Relaxed surfaces of SeO23Pt8Ba16 (Amm2)

Miller indices refer to the conventional cell with roughly a = 13.5 Å, b = 16.6 Å, c = 7.9 Å. A slab's termination, or an adsorbate's site, needn't be the most stable one. Unless it was free, the lattice is the bulk crystal's, which may come from another functional.

A (011) slab (32 Ba, 46 O, 16 Pt and 2 Se atoms), relaxed in r2SCAN with the first 35 atoms held:
96
Lattice="9.1003 0 0 0 13.4381 0 0 0 29.8545" pbc="T T F"
Pt 1.612 0 12.537
O 1.623 2.099 12.547
O 1.623 11.339 12.547
Ba 1.683 4.753 12.794
Ba 1.683 8.685 12.794
O 6.178 6.719 12.937
Ba 8.19 1.968 13.527
Ba 8.19 11.47 13.527
O 8.126 4.654 13.645
Pt 8.131 6.719 13.627
O 8.126 8.785 13.645
Se 3.284 0 14.186
Pt 5.612 0 14.497
O 5.598 2.099 14.494
O 5.598 11.339 14.494
Ba 5.365 4.753 14.598
Ba 5.365 8.685 14.598
O 0.733 6.719 14.763
O 7.58 0 15.091
O 2.672 4.671 15.436
Pt 2.687 6.719 15.404
O 2.672 8.767 15.436
Ba 2.433 2.202 15.923
Ba 2.433 11.236 15.923
Pt 9.074 0 16.439
O 9.022 2.093 16.438
Ba 8.961 4.801 16.419
Ba 8.961 8.637 16.419
O 9.022 11.345 16.438
O 4.391 6.719 16.556
Ba 6.375 1.968 17.097
Ba 6.375 11.47 17.097
O 6.321 4.654 17.22
Pt 6.332 6.719 17.205
O 6.321 8.785 17.22
Ba 5.731 2.18 8.467
Pt 5.618 6.719 8.52
Ba 5.731 11.259 8.467
O 1.491 0 8.631
O 5.645 4.739 8.585
O 5.645 8.699 8.585
Pt 3.336 0 9.245
O 3.391 2.085 9.331
Ba 3.182 4.779 9.34
Ba 3.182 8.659 9.34
O 3.391 11.353 9.331
O 8.005 6.719 9.598
Ba 0.69 1.987 9.997
Ba 0.69 11.451 9.997
O 5.127 0 10.253
O 0.692 4.67 10.335
Pt 0.661 6.719 10.297
O 0.692 8.768 10.335
Pt 7.066 0 10.686
O 7.03 2.072 10.699
O 7.03 11.366 10.699
Ba 7.086 4.805 10.951
O 2.621 6.719 11.033
Ba 7.086 8.633 10.951
O 8.844 0 11.677
Ba 4.362 2.017 11.941
O 4.365 4.648 11.92
Pt 4.4 6.719 11.935
O 4.365 8.79 11.92
Ba 4.362 11.421 11.941
O 1.573 0 17.745
O 8.224 6.719 18.045
Pt 3.587 0 18.188
O 3.635 2.094 18.216
Ba 3.548 4.831 18.182
Ba 3.548 8.607 18.182
O 3.635 11.344 18.216
O 5.558 0 18.67
Ba 0.728 1.965 19.282
O 0.902 4.645 19.287
Pt 0.857 6.719 19.263
O 0.902 8.793 19.287
Ba 0.728 11.473 19.282
O 7.2 2.073 19.767
Ba 7.205 4.768 19.843
Ba 7.205 8.67 19.843
O 7.2 11.365 19.767
Pt 7.221 0 19.949
O 2.402 6.719 20.533
Ba 4.707 2.002 20.612
Ba 4.707 11.436 20.612
O 4.467 4.62 20.663
Pt 4.501 6.719 20.704
O 4.467 8.818 20.663
O 6.421 6.719 21.131
Pt 2.011 0 21.5
O 2.211 2.038 21.482
O 2.211 11.4 21.482
Ba 2.127 4.477 21.738
Ba 2.127 8.961 21.738
Se 8.69 0 21.851
